Relaxed structures: amorphous Ta55Bi45 oxide

A learned potential made each cell by melting and quenching, and DFT then relaxed it at 0 K.

A cell of the glass, with its volume free (Bi15O65Ta17), relaxed in r2SCAN+rVV10:
97
Lattice="11.3006 0 0 0 11.3006 0 0 0 11.3006" pbc="T T T"
O 0.746 7.644 0.039
O 5.348 0.756 0.206
Bi 8.66 3.46 0.237
Bi 0.861 2.942 0.314
O 4.246 4.562 0.251
O 9.661 0.295 0.551
Bi 2.709 6.184 0.553
O 7.246 6.97 1.165
O 3.407 10.655 1.168
Ta 3.766 1.292 1.383
O 0.795 10.042 1.443
O 7.522 2.337 1.62
O 0.76 4.724 1.563
O 9.744 7.807 1.631
Bi 5.573 9.91 1.558
O 10.432 2.754 1.766
Ta 0.238 8.254 1.832
O 1.99 1.394 2
O 8.988 4.894 2.004
Bi 5.563 4.689 2.165
O 4.466 2.705 2.536
O 1.624 7.146 2.509
Bi 8.954 1.022 2.644
O 3.968 6.079 2.648
Ta 8.42 6.67 2.587
O 7.451 10.543 2.671
O 4.921 0.338 2.883
Ta 10.805 4.302 2.968
O 5.789 8.646 3.312
Bi 1.614 10.797 3.435
O 10.318 6.073 3.646
O 0.095 9.017 3.674
O 11.165 0.76 3.828
O 7.015 5.987 3.756
Ta 2.995 7.131 4.044
O 8.548 8.09 3.989
O 3.12 8.913 4.019
O 0.918 3.643 4.145
Ta 5.403 1.787 4.152
O 9.813 3.06 4.264
O 5.829 3.704 4.311
Ta 7.173 9.486 4.285
O 7.276 1.545 4.54
Ta 0.185 2.127 5.128
O 8.805 10.405 5.133
O 1.46 6.672 5.19
Bi 10.57 7.65 5.217
Bi 7.822 3.45 5.383
O 4.118 6.469 5.456
O 6.047 10.635 5.451
O 1.701 1.057 5.612
O 4.318 1.659 5.583
Bi 6.249 6.238 5.82
O 6.636 8.312 5.962
O 8.875 6.132 6.154
O 10.145 1.211 6.431
O 0.425 3.128 6.869
Bi 1.931 5.373 6.906
Ta 9.344 10.722 6.878
O 6.567 3.128 7.154
O 10.519 9.359 7.184
O 3.976 9.488 7.211
Ta 5.836 9.767 7.171
Bi 3.024 1.053 7.318
O 11.234 5.931 7.527
O 9.27 3.565 7.687
O 7.768 10.165 7.716
Ta 9.399 5.41 7.787
O 2.932 3.048 8.14
O 7.373 5.567 8.175
O 2.563 7.015 8.185
Ta 10.82 2.099 8.252
O 5.505 0.047 8.389
O 1.012 1.067 8.63
O 5.697 8.288 8.556
O 9.572 0.517 8.757
Ta 6.515 3.911 8.845
O 4.843 4.899 8.857
Ta 3.742 8.26 8.913
Bi 11.05 7.935 9.432
O 5.173 2.525 9.548
O 2.677 9.676 9.547
O 9.433 6.257 9.562
O 7.586 2.288 9.67
Ta 3.596 3.741 9.824
Ta 6.27 0.904 9.885
O 10.719 3.016 9.885
O 11.178 10.067 10.051
O 1.932 4.624 10.223
Bi 7.389 7.001 10.202
O 9.094 8.731 10.21
Ta 9.315 10.661 10.321
O 7.387 10.772 10.481
O 7.096 4.765 10.621
O 4.07 7.535 10.625
Bi 1.643 10.961 10.843
O 3.137 2.162 11.04

A cell of the glass, with its volume free (Bi15O65Ta17), relaxed in r2SCAN+rVV10:
97
Lattice="11.4639 0 0 0 11.4639 0 0 0 11.4639" pbc="T T T"
O 10.887 1.36 0.102
O 9.361 4.532 0.096
O 9.956 8.359 0.176
Ta 5.786 2.737 0.255
Ta 9.84 6.448 0.327
Bi 2.273 7.856 0.437
O 4.168 8.721 0.804
O 2.831 5.859 0.864
O 7.452 8.946 1.109
Bi 1.193 1.194 1.238
Bi 9.37 2.661 1.213
O 7.208 2.412 1.536
O 1.815 3.27 1.534
Ta 3.486 4.171 1.5
O 5.565 5.027 1.542
Bi 4.209 10.692 1.62
O 4.55 2.505 1.711
O 10.282 6.267 2.154
O 6.199 11.007 2.226
O 1.856 10.181 2.272
Ta 7.759 9.967 2.713
O 1.808 7.465 2.848
O 8.781 0.029 2.927
O 11.439 1.545 2.916
Bi 0.929 5.537 3.188
O 7.692 5.963 3.174
O 9.153 8.604 3.233
O 3.788 4.768 3.358
Ta 5.831 5.364 3.46
O 5.251 7.295 3.577
Bi 6.809 1.632 3.716
O 4.012 9.985 3.741
Ta 9.194 6.873 3.842
Ta 1.996 9.108 3.821
O 6.28 3.646 3.908
O 3.803 1.352 4.236
O 6.787 9.429 4.278
O 8.841 2.34 4.383
Ta 10.419 1.36 4.496
O 10.797 6.016 4.615
O 0.347 8.868 4.68
Ta 5.14 8.632 4.866
O 1.674 5.058 5.147
O 3.183 8.257 5.221
O 1.862 10.753 5.173
O 10.335 11.147 5.258
O 5.706 5.56 5.443
Ta 3.588 0.076 5.481
Bi 3.333 3.787 5.598
O 8.522 7.1 5.58
O -0.001 2.195 5.793
O 6.005 1.623 5.935
O 5.003 10.367 6.116
Ta 0.146 10.026 6.279
Bi 11.424 4.904 6.603
O 5.44 7.895 6.703
O 10.243 8.96 6.893
O 2.961 0.938 7.034
O 7.572 9.343 7.118
O 3.869 5.199 7.152
O 1.838 3.472 7.259
Ta 5.832 5.75 7.309
Ta 8.714 7.816 7.391
O 0.26 0.091 7.525
O 1.347 9.091 7.486
O 6.605 4.027 7.576
Bi 3.078 7.863 7.57
Ta 6.347 2.054 7.658
Ta 0.901 1.879 7.836
O 10.119 6.423 7.825
O 1.246 6.085 7.876
Ta 5.93 9.734 8.022
O 7.379 6.579 8.074
O 6.039 0.136 8.313
O 8.15 1.978 8.276
O 4.688 2.463 8.527
O 4.095 9.545 8.538
O 10.892 2.699 8.605
Bi 0.082 7.581 9.032
O 4.956 5.992 9.097
Bi 3.781 0.665 9.235
Bi 2.917 4.98 9.195
O 9.188 8.498 9.173
O 1.821 1.63 9.485
Bi 8.562 4.011 9.461
Bi 9.705 0.78 9.63
O 6.601 9.055 9.687
O 2.521 7.17 9.801
O 6.702 4.189 10.61
O 8.581 2.223 10.719
O 11.327 6.157 10.721
Ta 8.256 9.03 10.812
O 8.589 10.832 10.841
O 5.393 1.166 10.896
O 8.054 6.77 11
O 4.194 3.903 11.136
Bi 5.923 6.235 11.113
